Relaxed point defects in GeGa2Te2Si (R3m)

Each is one defect in a periodic cell, named by the atoms that it adds and removes. Nearby atoms may have rearranged, and its site needn't be the most stable one. Unless it was free, the lattice is the bulk crystal's, which may come from another functional.

One Ga vacancy (Ga15Ge8Si8Te16, charge -1), relaxed in r2SCAN+rVV10:
47
Lattice="2.0068 -10.4274 0 -10.0338 -3.4758 0 0 -4.6344 -11.6547" pbc="T T T"
Te -8.029 -16.153 -9.879
Te -3.992 -16.174 -9.869
Te -6.002 -12.675 -9.9
Te -1.963 -12.664 -9.94
Te -4.06 -9.201 -9.927
Te -8.07 -9.235 -9.824
Te -1.979 -5.772 -9.831
Te -0.013 -9.094 -9.738
Ga 0.007 -13.859 -8.616
Ga -8.004 -13.82 -8.603
Ga -3.958 -13.821 -8.645
Ga -6.012 -10.379 -8.576
Ga -2.059 -10.356 -8.632
Ga -8.023 -6.898 -8.604
Ga -4.008 -6.927 -8.56
Ga -0.002 -6.786 -8.362
Si -3.958 -13.818 -6.259
Si -8.034 -13.841 -6.225
Si -6.03 -10.381 -6.18
Si -2.064 -10.322 -6.249
Si -7.978 -6.865 -6.219
Si -4.019 -6.916 -6.163
Si -2.058 -3.399 -6.23
Si -0.01 -6.789 -5.929
Ge -5.955 -14.968 -5.555
Ge -0.069 -11.501 -5.572
Ge -8.021 -11.543 -5.381
Ge -4.011 -11.538 -5.433
Ge -6.019 -8.078 -5.381
Ge -4.02 -4.601 -5.41
Ge -2.023 -8.062 -5.342
Ge 0.002 -4.344 -5.323
Ga 0.006 -11.724 -3.161
Ga -8.022 -4.8 -3.161
Ga -4.041 -11.732 -2.99
Ga -3.958 -4.782 -2.954
Ga -7.995 -11.597 -2.937
Ga -6.107 -8.252 -2.927
Ga -2.045 -8.215 -2.893
Te 0.004 -3.023 -2.759
Te -6.054 -12.975 -1.751
Te 0.074 -9.467 -1.78
Te -6.064 -5.879 -1.754
Te -3.966 -2.406 -1.761
Te -8.086 -9.357 -1.7
Te -4.059 -9.435 -1.701
Te -1.982 -5.914 -1.731

One Ga vacancy (Ga15Ge8Si8Te16, charge -3), loosely relaxed in r2SCAN+rVV10:
47
Lattice="2.0068 -10.4274 0 -10.0338 -3.4758 0 0 -4.6344 -11.6547" pbc="T T T"
Te -8.033 -16.208 -9.875
Te -4.017 -16.192 -9.886
Te -6.028 -12.712 -9.901
Te -2.003 -12.725 -9.933
Te -0.009 -9.253 -9.909
Te -8.049 -9.241 -9.867
Te -4.031 -9.247 -9.906
Te -2.002 -5.772 -9.874
Ga -8.032 -13.884 -8.604
Ga -3.998 -13.865 -8.621
Ga -6.028 -10.4 -8.594
Ga -2.005 -10.418 -8.634
Ga -4.01 -6.93 -8.597
Ga -0.002 -13.882 -8.549
Ga -8.028 -6.932 -8.536
Ga -0.004 -6.944 -8.54
Si -8.036 -13.904 -6.215
Si -4.016 -13.909 -6.235
Si -6.046 -10.415 -6.203
Si -2.007 -10.434 -6.244
Si -8.118 -6.988 -6.155
Si -4.021 -6.956 -6.211
Si -0.018 -6.865 -6.157
Si -1.932 -3.524 -6.167
Ge -6.017 -15.077 -5.471
Ge -4.018 -11.59 -5.489
Ge -0.008 -11.61 -5.465
Ge -1.995 -8.122 -5.474
Ge -4.002 -4.628 -5.468
Ge -8.057 -11.589 -5.45
Ge -6.041 -8.09 -5.445
Ge -0.014 -4.637 -5.015
Ga -4.01 -11.608 -3.047
Ga 0.076 -11.63 -3.02
Ga -8.017 -11.52 -2.998
Ga -6.094 -8.176 -2.995
Ga -2.018 -8.081 -3.029
Ga -8.084 -4.677 -3.026
Ga -3.962 -4.717 -3.024
Te -1.918 -5.791 -1.892
Te 0.022 -2.419 -1.868
Te -5.999 -12.771 -1.782
Te -8.082 -9.257 -1.788
Te -4.003 -9.303 -1.78
Te 0.009 -9.288 -1.795
Te -6.022 -5.814 -1.788
Te -3.998 -2.349 -1.799

One Ga vacancy (Ga15Ge8Si8Te16, charge -2, atomic moments summing to 0.6 μB), loosely relaxed in r2SCAN+rVV10:
47
Lattice="2.0068 -10.4274 0 -10.0338 -3.4758 0 0 -4.6344 -11.6547" pbc="T T T"
Te -8.028 -16.191 -9.86
Te -4.027 -16.203 -9.851
Te -6.017 -12.699 -9.898
Te -1.977 -12.71 -9.92
Te -4.049 -9.225 -9.926
Te -0.012 -9.193 -9.873
Te -1.99 -5.78 -9.853
Te -8.064 -9.247 -9.844
Ga -8.032 -13.85 -8.605
Ga -3.98 -13.853 -8.63
Ga 0.013 -13.883 -8.563
Ga -6.019 -10.393 -8.585
Ga -2.029 -10.386 -8.646
Ga -4.01 -6.935 -8.577
Ga -8.045 -6.937 -8.537
Ga -0.007 -6.903 -8.472
Si -2.043 -10.389 -6.259
Si -8.033 -13.88 -6.221
Si -3.987 -13.867 -6.249
Si -6.037 -10.402 -6.191
Si -8.048 -6.931 -6.151
Si -4.015 -6.941 -6.186
Si -1.99 -3.464 -6.174
Si -0.016 -6.861 -6.071
Ge -5.981 -15.02 -5.504
Ge -4.018 -11.57 -5.456
Ge -0.044 -11.551 -5.52
Ge -8.038 -11.576 -5.425
Ge -6.021 -8.089 -5.407
Ge -2.007 -8.109 -5.417
Ge -4.013 -4.617 -5.439
Ge -0.004 -4.52 -5.166
Ga 0.032 -11.623 -3.09
Ga -8.036 -4.687 -3.08
Ga -4.025 -11.659 -3.008
Ga -8.014 -11.539 -2.977
Ga -6.09 -8.199 -2.957
Ga -2.019 -8.132 -2.967
Ga -3.96 -4.742 -2.991
Te 0.016 -2.719 -2.409
Te -8.084 -9.291 -1.754
Te 0.045 -9.347 -1.765
Te -6.037 -5.833 -1.763
Te -1.953 -5.843 -1.808
Te -3.977 -2.365 -1.784
Te -6.038 -12.838 -1.747
Te -4.019 -9.349 -1.74

One Ge vacancy (Ga16Ge7Si8Te16, charge -2), loosely relaxed in r2SCAN+rVV10:
47
Lattice="2.0068 -10.4274 0 -10.0338 -3.4758 0 0 -4.6344 -11.6547" pbc="T T T"
Te -1.965 -12.651 -9.905
Te -4.065 -9.193 -9.871
Te -8.033 -16.16 -9.802
Te -3.988 -16.159 -9.827
Te -6.009 -12.675 -9.841
Te -1.969 -5.76 -9.767
Te -8.071 -9.222 -9.749
Te -0.012 -9.1 -9.701
Ga -3.951 -13.811 -8.592
Ga -2.057 -10.35 -8.58
Ga -8.016 -13.826 -8.535
Ga -0.017 -13.845 -8.524
Ga -6.016 -10.374 -8.516
Ga -8 -6.88 -8.514
Ga -4.003 -6.907 -8.508
Ga 0.001 -6.807 -8.274
Si -8.037 -13.855 -6.157
Si -3.972 -13.813 -6.208
Si -2.075 -10.322 -6.198
Si -6.044 -10.383 -6.119
Si -7.984 -6.87 -6.139
Si -4.01 -6.912 -6.111
Si -2.038 -3.41 -6.145
Si -0.01 -6.773 -5.849
Ge -5.949 -14.973 -5.506
Ge -0.089 -11.506 -5.521
Ge -4.022 -11.536 -5.384
Ge -4.028 -4.584 -5.386
Ge -8.041 -11.56 -5.333
Ge -6.011 -8.068 -5.346
Ge -2.011 -8.069 -5.318
Ga 0.012 -4.345 -5.24
Ga 0.015 -11.708 -3.111
Ga -8.03 -4.783 -3.106
Ga -4.037 -11.723 -2.937
Ga -7.989 -11.596 -2.887
Ga -6.101 -8.245 -2.896
Ga -2.047 -8.212 -2.87
Ga -3.961 -4.78 -2.938
Te 0.004 -2.972 -2.666
Te -6.041 -12.962 -1.682
Te 0.065 -9.447 -1.723
Te -8.08 -9.347 -1.664
Te -6.052 -5.873 -1.711
Te -1.984 -5.907 -1.71
Te -3.966 -2.41 -1.722
Te -4.053 -9.421 -1.649

One Ge vacancy (Ga16Ge7Si8Te16, charge -4), loosely relaxed in r2SCAN+rVV10:
47
Lattice="2.0068 -10.4274 0 -10.0338 -3.4758 0 0 -4.6344 -11.6547" pbc="T T T"
Te -3.977 -16.143 -9.878
Te -2.071 -12.673 -9.949
Te -0.02 -9.284 -9.892
Te -8.014 -16.231 -9.772
Te -6.043 -12.705 -9.834
Te -8.056 -9.216 -9.764
Te -4.034 -9.221 -9.834
Te -1.983 -5.757 -9.771
Ga -8.056 -13.888 -8.557
Ga -3.985 -13.851 -8.577
Ga -2 -10.415 -8.585
Ga -0.058 -13.839 -8.473
Ga -6.035 -10.387 -8.532
Ga -4.021 -6.892 -8.539
Ga 0.003 -6.955 -8.437
Ga -7.988 -6.907 -8.421
Si -8.035 -13.905 -6.167
Si -4.019 -13.903 -6.182
Si -2.003 -10.426 -6.187
Si -4.013 -6.942 -6.155
Si -6.044 -10.409 -6.145
Si -0.014 -6.832 -6.06
Si -1.907 -3.537 -6.094
Si -8.136 -6.997 -6.05
Ge -6.014 -15.08 -5.441
Ge -8.062 -11.589 -5.414
Ge -4.012 -11.587 -5.447
Ge -0.01 -11.622 -5.432
Ge -6.036 -8.075 -5.409
Ge -1.985 -8.114 -5.444
Ge -3.997 -4.607 -5.433
Ga -0.038 -4.641 -4.868
Ga -4.005 -11.617 -3.004
Ga 0.099 -11.635 -2.988
Ga -8.008 -11.51 -2.968
Ga -6.097 -8.198 -2.964
Ga -2.017 -8.054 -3
Ga -8.102 -4.691 -2.995
Ga -3.954 -4.735 -2.994
Te 0.004 -9.274 -1.769
Te -6.041 -5.825 -1.76
Te -1.925 -5.783 -1.807
Te -3.987 -2.358 -1.769
Te 0.019 -2.419 -1.777
Te -5.99 -12.786 -1.74
Te -8.08 -9.26 -1.718
Te -3.987 -9.31 -1.746

One Ge vacancy (Ga16Ge7Si8Te16, charge -1, atomic moments summing to 0.6 μB), loosely relaxed in r2SCAN+rVV10:
47
Lattice="2.0068 -10.4274 0 -10.0338 -3.4758 0 0 -4.6344 -11.6547" pbc="T T T"
Te -1.975 -12.645 -9.857
Te -4.055 -9.195 -9.859
Te -8.029 -16.162 -9.816
Te -3.995 -16.163 -9.821
Te -6.015 -12.69 -9.83
Te -8.064 -9.229 -9.764
Te -1.974 -5.764 -9.764
Te -0.012 -9.098 -9.699
Ga -3.972 -13.825 -8.577
Ga -2.047 -10.331 -8.56
Ga -8.027 -13.84 -8.54
Ga -0.003 -13.85 -8.531
Ga -6.019 -10.38 -8.526
Ga -8.012 -6.89 -8.527
Ga -4.007 -6.903 -8.511
Ga 0.005 -6.807 -8.289
Si -8.039 -13.861 -6.157
Si -3.974 -13.82 -6.176
Si -2.066 -10.318 -6.171
Si -2.034 -3.406 -6.15
Si -6.043 -10.387 -6.125
Si -7.99 -6.878 -6.149
Si -4.008 -6.919 -6.104
Si 0.004 -6.781 -5.864
Ge -5.964 -14.989 -5.515
Ge -0.082 -11.51 -5.518
Ge -4.022 -11.532 -5.393
Ge -6.018 -8.069 -5.373
Ge -4.014 -4.593 -5.397
Ge -8.036 -11.568 -5.346
Ge -2 -8.055 -5.323
Ga 0.009 -4.359 -5.261
Ga 0.024 -11.695 -3.101
Ga -8.026 -4.79 -3.099
Ga -4.039 -11.702 -2.943
Ga -7.984 -11.608 -2.9
Ga -6.122 -8.239 -2.921
Ga -2.01 -8.185 -2.864
Ga -3.953 -4.745 -2.934
Te -0.015 -3 -2.674
Te -6.041 -12.962 -1.694
Te -8.098 -9.358 -1.672
Te -4.063 -9.388 -1.666
Te 0.072 -9.441 -1.71
Te -6.041 -5.881 -1.719
Te -3.972 -2.387 -1.721
Te -1.988 -5.883 -1.631

One Ge vacancy (Ga16Ge7Si8Te16, charge -3, atomic moments summing to 0.5 μB), loosely relaxed in r2SCAN+rVV10:
47
Lattice="2.0068 -10.4274 0 -10.0338 -3.4758 0 0 -4.6344 -11.6547" pbc="T T T"
Te -2.021 -12.689 -9.899
Te -4.045 -9.214 -9.861
Te -0.026 -9.237 -9.858
Te -8.025 -16.206 -9.763
Te -4.006 -16.168 -9.835
Te -6.03 -12.692 -9.838
Te -8.068 -9.219 -9.765
Te -1.988 -5.762 -9.779
Ga -3.984 -13.843 -8.574
Ga -2.03 -10.393 -8.584
Ga -8.048 -13.85 -8.549
Ga -0.033 -13.863 -8.475
Ga -6.029 -10.377 -8.533
Ga -4.017 -6.909 -8.529
Ga -8.014 -6.915 -8.444
Ga -0.004 -6.933 -8.417
Si -8.039 -13.886 -6.165
Si -4.011 -13.866 -6.188
Si -2.036 -10.377 -6.195
Si -6.043 -10.394 -6.141
Si -8.039 -6.932 -6.067
Si -4.005 -6.925 -6.139
Si -1.998 -3.462 -6.096
Si -0.002 -6.87 -6.025
Ge -5.991 -15.022 -5.438
Ge -8.039 -11.587 -5.376
Ge -4.02 -11.561 -5.421
Ge -0.051 -11.554 -5.443
Ge -6.005 -8.074 -5.37
Ge -1.999 -8.097 -5.381
Ge -4.027 -4.599 -5.392
Ga -0.001 -4.566 -5.217
Ga -4.012 -11.642 -2.971
Ga 0.07 -11.634 -3.013
Ga -3.949 -4.758 -2.951
Ga -8.071 -4.696 -3.007
Ga -8.005 -11.537 -2.929
Ga -6.081 -8.204 -2.926
Ga -2.014 -8.093 -2.933
Te 0.018 -2.678 -2.195
Te -3.981 -2.372 -1.752
Te -6.004 -12.829 -1.704
Te -8.079 -9.276 -1.713
Te -3.997 -9.342 -1.702
Te 0.03 -9.322 -1.723
Te -6.044 -5.835 -1.727
Te -1.942 -5.823 -1.735

One Si vacancy (Ga16Ge8Si7Te16, charge -2), relaxed in r2SCAN+rVV10:
47
Lattice="2.0068 -10.4274 0 -10.0338 -3.4758 0 0 -4.6344 -11.6547" pbc="T T T"
Te -5.98 -12.603 -9.97
Te -8.066 -16.109 -9.884
Te -3.989 -16.148 -9.916
Te -1.965 -12.665 -9.944
Te -8.083 -9.175 -9.899
Te -4.007 -9.062 -9.939
Te -0.064 -9.104 -9.904
Te -2.013 -5.166 -9.012
Ga -7.99 -13.797 -8.738
Ga -3.939 -13.781 -8.715
Ga -2.05 -10.41 -8.725
Ga -6.011 -10.297 -8.684
Ga -8.08 -6.806 -8.678
Ga -4.023 -6.815 -8.526
Ga -0.021 -6.844 -8.521
Ga -2.015 -3.778 -6.475
Si -8.025 -13.929 -6.341
Si -4.028 -13.939 -6.313
Si -6.009 -10.464 -6.282
Si -1.995 -10.44 -6.331
Si -7.999 -6.999 -6.278
Si -4.083 -7.032 -6.171
Si 0.092 -7.019 -6.156
Ge 0.009 -11.746 -5.826
Ge -6.029 -15.096 -5.561
Ge -7.955 -11.678 -5.47
Ge -3.99 -11.621 -5.55
Ge -1.994 -8.143 -5.512
Ge -4.08 -4.717 -5.52
Ge 0.061 -4.699 -5.51
Ge -6.049 -8.194 -5.447
Ga -0.005 -11.721 -3.35
Ga -4.021 -11.626 -3.106
Ga -2.013 -8.174 -3.083
Ga -8.032 -4.671 -3.115
Ga -4.044 -4.697 -3.103
Ga 0.019 -4.684 -3.085
Ga -7.98 -11.646 -3.04
Ga -6.076 -8.203 -3.014
Te 0.016 -9.431 -1.918
Te -3.973 -2.353 -1.869
Te -0.033 -2.336 -1.857
Te -5.975 -12.813 -1.751
Te -4.01 -9.333 -1.771
Te -6.044 -5.85 -1.785
Te -2.006 -5.842 -1.816
Te -8.065 -9.352 -1.702

One Si vacancy (Ga16Ge8Si7Te16, charge -4), loosely relaxed in r2SCAN+rVV10:
47
Lattice="2.0068 -10.4274 0 -10.0338 -3.4758 0 0 -4.6344 -11.6547" pbc="T T T"
Te -3.979 -16.171 -9.862
Te -6.064 -12.7 -9.867
Te -0.011 -9.265 -9.861
Te -4.053 -9.216 -9.887
Te -8.073 -16.222 -9.791
Te -1.946 -12.743 -9.821
Te -8.05 -9.22 -9.845
Te -2.016 -5.704 -9.82
Ga -8.033 -13.938 -8.596
Ga -3.97 -13.808 -8.629
Ga -6.022 -10.394 -8.602
Ga -2.055 -10.45 -8.629
Ga -3.946 -6.896 -8.603
Ga -0.072 -6.919 -8.618
Ga -8.045 -6.848 -8.601
Ga 0.001 -13.885 -7.139
Si -8.077 -13.887 -6.199
Si -4.036 -13.943 -6.234
Si -6.014 -10.427 -6.204
Si -1.986 -10.376 -6.232
Si -8.031 -6.994 -6.208
Si -4.048 -6.92 -6.208
Si 0.035 -6.921 -6.224
Ge -3.927 -4.575 -5.658
Ge -0.017 -11.684 -5.636
Ge -0.115 -4.571 -5.619
Ge -6.055 -15.074 -5.508
Ge -8.011 -11.587 -5.466
Ge -3.988 -11.599 -5.511
Ge -6.007 -8.125 -5.464
Ge -2.011 -8.069 -5.498
Ga -0.009 -11.585 -3.201
Ga -4.043 -4.688 -3.228
Ga 0.058 -4.7 -3.185
Ga -3.988 -11.634 -3.072
Ga -1.956 -8.116 -3.059
Ga -8.038 -4.693 -3.076
Ga -8.019 -11.603 -3.023
Ga -6.017 -8.177 -3.023
Te -5.991 -12.799 -1.772
Te -3.96 -9.315 -1.772
Te -6.048 -5.859 -1.761
Te -2.011 -5.78 -1.84
Te -3.975 -2.386 -1.847
Te -0.036 -2.361 -1.847
Te -7.97 -9.332 -1.685
Te 0.026 -9.277 -1.727

One Si vacancy (Ga16Ge8Si7Te16, charge -1, atomic moments summing to 0.6 μB), relaxed in r2SCAN+rVV10:
47
Lattice="2.0068 -10.4274 0 -10.0338 -3.4758 0 0 -4.6344 -11.6547" pbc="T T T"
Te -8.048 -16.131 -9.984
Te -5.962 -12.628 -9.964
Te -3.998 -16.138 -9.898
Te -1.938 -12.66 -9.927
Te -8.071 -9.203 -9.904
Te -4.005 -9.06 -9.933
Te -0.066 -9.104 -9.918
Te -1.984 -5.138 -9.008
Ga -8.017 -13.823 -8.759
Ga -3.925 -13.782 -8.689
Ga -2.055 -10.396 -8.717
Ga -6.004 -10.32 -8.678
Ga -8.092 -6.851 -8.682
Ga -0.018 -6.855 -8.523
Ga -4.018 -6.806 -8.529
Ga -2.014 -3.768 -6.456
Si -8.04 -13.949 -6.35
Si -4.023 -13.933 -6.284
Si -6.012 -10.467 -6.273
Si -2.002 -10.43 -6.321
Si -8.019 -6.989 -6.269
Si -4.071 -7.008 -6.159
Si 0.082 -7.018 -6.152
Ge -0.011 -11.742 -5.813
Ge -6.035 -15.088 -5.57
Ge -7.967 -11.69 -5.503
Ge -3.993 -11.613 -5.54
Ge -6.053 -8.184 -5.482
Ge -1.998 -8.137 -5.508
Ge -4.075 -4.703 -5.496
Ge 0.054 -4.704 -5.499
Ga -0.007 -11.721 -3.336
Ga -7.988 -11.664 -3.067
Ga -4.013 -11.617 -3.09
Ga -2.006 -8.162 -3.076
Ga -8.035 -4.674 -3.114
Ga -4.04 -4.692 -3.074
Ga 0.009 -4.682 -3.073
Ga -6.058 -8.191 -3.031
Te 0.016 -9.427 -1.922
Te -3.977 -2.346 -1.852
Te -0.029 -2.334 -1.856
Te -5.985 -12.808 -1.769
Te -4.006 -9.315 -1.779
Te -6.051 -5.853 -1.789
Te -2.008 -5.843 -1.797
Te -8.052 -9.361 -1.745

One Si vacancy (Ga16Ge8Si7Te16, charge -3, atomic moments summing to 0.5 μB), relaxed in r2SCAN+rVV10:
47
Lattice="2.0068 -10.4274 0 -10.0338 -3.4758 0 0 -4.6344 -11.6547" pbc="T T T"
Te -3.997 -16.171 -9.901
Te -6.048 -12.692 -9.926
Te -8.052 -9.226 -9.873
Te -4.038 -9.209 -9.919
Te -0.023 -9.233 -9.91
Te -8.145 -16.23 -9.754
Te -1.946 -12.746 -9.838
Te -2.021 -5.534 -9.571
Ga -8.035 -13.909 -8.662
Ga -3.977 -13.812 -8.678
Ga -2.029 -10.458 -8.681
Ga -8.065 -6.844 -8.665
Ga -6.014 -10.394 -8.646
Ga -3.977 -6.897 -8.627
Ga -0.061 -6.92 -8.627
Ga -1.998 -3.518 -6.548
Si -8.044 -13.881 -6.265
Si -4.032 -13.931 -6.281
Si -6.004 -10.439 -6.25
Si -1.986 -10.405 -6.282
Si -8.006 -6.982 -6.275
Si -4.045 -6.966 -6.241
Si 0.049 -6.964 -6.238
Ge 0.006 -11.633 -5.62
Ge -4 -4.64 -5.591
Ge -0.001 -4.638 -5.581
Ge -6.041 -15.08 -5.533
Ge -7.992 -11.604 -5.47
Ge -3.984 -11.605 -5.521
Ge -6.014 -8.137 -5.487
Ge -2 -8.099 -5.519
Ga -0.006 -11.605 -3.178
Ga -4.031 -4.671 -3.162
Ga 0.026 -4.675 -3.152
Ga -4.005 -11.618 -3.08
Ga -6.037 -8.155 -3.056
Ga -1.992 -8.144 -3.081
Ga -8.027 -4.681 -3.095
Ga -8.004 -11.609 -3.03
Te -5.983 -12.8 -1.765
Te -3.996 -9.307 -1.775
Te 0.017 -9.293 -1.775
Te -6.028 -5.84 -1.78
Te -2.006 -5.799 -1.845
Te -3.984 -2.36 -1.834
Te -0.016 -2.353 -1.837
Te -8.015 -9.303 -1.735

One Te vacancy (Ga16Ge8Si8Te15, charge +2), relaxed in r2SCAN+rVV10:
47
Lattice="2.0068 -10.4274 0 -10.0338 -3.4758 0 0 -4.6344 -11.6547" pbc="T T T"
Te -3.994 -16.187 -9.967
Te -6.059 -12.703 -9.955
Te -1.976 -12.667 -9.965
Te -8.041 -9.276 -9.956
Te -8.047 -16.158 -9.935
Te -3.995 -9.23 -9.937
Te -1.99 -5.778 -9.936
Ga -4.001 -13.89 -8.655
Ga -7.979 -6.914 -8.653
Ga -0.001 -13.849 -8.62
Ga -6.029 -10.409 -8.615
Ga -4.011 -6.912 -8.616
Ga -7.693 -14.055 -8.457
Ga -2.33 -10.577 -8.473
Ga 0.004 -6.584 -8.481
Si -4.011 -13.903 -6.25
Si -8.018 -6.963 -6.254
Si -6.01 -10.417 -6.221
Si -4.034 -6.947 -6.228
Si -2.024 -3.489 -6.234
Si -8.05 -13.893 -6.119
Si -1.994 -10.414 -6.137
Si -0.003 -7.011 -6.149
Ge -5.997 -15.084 -5.475
Ge -4.023 -11.604 -5.457
Ge -6.022 -8.114 -5.461
Ge -4.023 -4.642 -5.472
Ge 0.002 -4.64 -5.516
Ge -7.995 -11.577 -5.426
Ge -0.006 -11.621 -5.437
Ge -2.044 -8.101 -5.431
Ga -0.008 -4.674 -3.065
Ga -8.034 -11.593 -2.984
Ga -4.019 -11.611 -3.004
Ga -0.014 -11.614 -2.998
Ga -6.038 -8.135 -3.02
Ga -2.021 -8.124 -2.991
Ga -8.016 -4.663 -3.025
Ga -4.022 -4.655 -3.031
Te -6.009 -5.822 -1.75
Te -1.999 -5.796 -1.758
Te 0.013 -2.366 -1.791
Te -6.02 -12.783 -1.749
Te -8.049 -9.271 -1.741
Te -4.024 -9.296 -1.743
Te -0.002 -9.296 -1.74
Te -4.018 -2.351 -1.74

One Te vacancy (Ga16Ge8Si8Te15, charge -2), relaxed in r2SCAN+rVV10:
47
Lattice="2.0068 -10.4274 0 -10.0338 -3.4758 0 0 -4.6344 -11.6547" pbc="T T T"
Te -8.071 -16.232 -9.934
Te -4.051 -16.178 -9.928
Te -6.02 -12.694 -9.945
Te -2.011 -12.718 -9.897
Te -8.055 -9.24 -9.889
Te -4.059 -9.215 -9.87
Te -0.027 -9.228 -9.933
Te -2.044 -5.734 -9.841
Ga -8.025 -13.886 -8.691
Ga -4.033 -13.87 -8.62
Ga -6.057 -10.41 -8.578
Ga -2.018 -10.385 -8.612
Ga -8.044 -6.92 -8.613
Ga -4.07 -6.898 -8.573
Ga -0.024 -6.933 -8.591
Ga -0.014 -13.845 -8.539
Si -8.053 -13.89 -6.316
Si -4.042 -13.884 -6.221
Si -6.076 -10.433 -6.179
Si -2.032 -10.378 -6.235
Si -0.052 -6.958 -6.22
Si -8.058 -6.937 -6.216
Si -4.042 -6.939 -6.188
Si -2.026 -3.41 -6.143
Ge -6.057 -15.043 -5.466
Ge -4.027 -11.567 -5.459
Ge -8.087 -11.624 -5.43
Ge -0.007 -11.494 -5.415
Ge -6.057 -8.108 -5.436
Ge -2.048 -8.093 -5.381
Ge -4.036 -4.609 -5.444
Ge -0.023 -4.636 -5.448
Ga -8.37 -12.202 -3.014
Ga -3.984 -11.577 -3.011
Ga 0.319 -10.944 -2.998
Ga -6.055 -8.247 -2.992
Ga -7.993 -4.671 -3.008
Ga -0.004 -4.691 -3
Ga -3.926 -4.572 -2.999
Ga -1.52 -8.418 -2.911
Te -8.128 -9.6 -1.852
Te -3.797 -2.084 -1.864
Te -3.962 -9.259 -1.805
Te -1.999 -5.877 -1.798
Te -5.974 -5.839 -1.782
Te 0.05 -2.351 -1.758
Te -5.96 -12.801 -1.743

One Te vacancy (Ga16Ge8Si8Te15, charge -4), relaxed in r2SCAN+rVV10:
47
Lattice="2.0068 -10.4274 0 -10.0338 -3.4758 0 0 -4.6344 -11.6547" pbc="T T T"
Te -3.984 -9.219 -10.001
Te -8.048 -16.203 -9.902
Te -4.039 -16.191 -9.929
Te -6.001 -12.71 -9.933
Te -1.989 -12.745 -9.916
Te -8.007 -9.226 -9.93
Te 0.01 -9.226 -9.925
Te -2.021 -5.726 -9.895
Ga -8.021 -13.854 -8.605
Ga -4.011 -13.883 -8.61
Ga -5.961 -10.376 -8.639
Ga -2.004 -10.394 -8.634
Ga -8.028 -6.93 -8.603
Ga -4.018 -6.94 -8.613
Ga 0.015 -6.908 -8.612
Ga 0.009 -13.86 -8.534
Si -6.029 -10.437 -6.257
Si -1.992 -10.411 -6.263
Si -0.001 -6.963 -6.25
Si -8.064 -13.871 -6.24
Si -4.017 -13.899 -6.212
Si -8.037 -6.95 -6.207
Si -3.979 -6.984 -6.218
Si -2.002 -3.401 -6.14
Ge -6.05 -15.046 -5.462
Ge -3.997 -11.565 -5.467
Ge -6.014 -8.129 -5.46
Ge -4.003 -4.652 -5.462
Ge -8.018 -11.57 -5.415
Ge -1.974 -8.133 -5.384
Ge -0.005 -4.653 -5.428
Ge -0.007 -11.509 -5.316
Ga -4.019 -11.62 -2.997
Ga 1.391 -8.473 -2.971
Ga -6.046 -8.258 -3.002
Ga -3.988 -4.67 -3.007
Ga -0.002 -4.657 -2.956
Ga -8.1 -4.633 -3
Ga -1.323 -8.5 -2.919
Ga -0.029 -10.829 -2.793
Te -6.093 -12.735 -1.826
Te -8.07 -9.408 -1.763
Te -3.943 -9.271 -1.84
Te -6.049 -5.863 -1.835
Te -2.005 -5.906 -1.818
Te -3.992 -2.345 -1.809
Te -0.063 -2.315 -1.79

One Te vacancy (Ga16Ge8Si8Te15, charge -1, atomic moments summing to 0.6 μB), loosely relaxed in r2SCAN+rVV10:
47
Lattice="2.0068 -10.4274 0 -10.0338 -3.4758 0 0 -4.6344 -11.6547" pbc="T T T"
Te -8.055 -16.235 -9.922
Te -4.016 -16.199 -9.871
Te -6.001 -12.706 -9.935
Te -1.99 -12.736 -9.901
Te -8.043 -9.241 -9.896
Te -4.049 -9.224 -9.873
Te -0.015 -9.226 -9.932
Te -2.026 -5.74 -9.825
Ga -8.017 -13.887 -8.695
Ga -4.011 -13.871 -8.607
Ga -6.049 -10.417 -8.588
Ga -2.01 -10.404 -8.642
Ga -8.035 -6.933 -8.601
Ga 0.001 -6.93 -8.598
Ga 0.003 -13.847 -8.534
Ga -4.023 -6.928 -8.548
Si -8.034 -13.9 -6.318
Si -2.011 -10.417 -6.261
Si -4.025 -13.892 -6.21
Si -6.055 -10.439 -6.187
Si -0.007 -6.957 -6.221
Si -8.039 -6.947 -6.206
Si -4.024 -6.949 -6.159
Si -2.013 -3.421 -6.138
Ge -6.041 -15.051 -5.472
Ge -4.015 -11.573 -5.468
Ge -8.056 -11.635 -5.447
Ge 0.012 -11.505 -5.427
Ge -6.037 -8.123 -5.434
Ge -2.002 -8.125 -5.443
Ge -4.019 -4.618 -5.436
Ge -0.009 -4.636 -5.449
Ga -8.377 -12.069 -3.017
Ga -4.02 -11.591 -3.023
Ga 0.171 -10.933 -3.009
Ga -1.695 -8.371 -2.975
Ga -6.037 -8.225 -2.993
Ga -8.02 -4.666 -3.023
Ga -3.938 -4.605 -2.994
Ga -0.023 -4.639 -3.007
Te -6.039 -12.783 -1.765
Te -8.131 -9.516 -1.826
Te -1.969 -5.898 -1.772
Te -6 -5.829 -1.769
Te -0.037 -2.263 -1.784
Te -3.86 -2.123 -1.841
Te -3.966 -9.3 -1.747
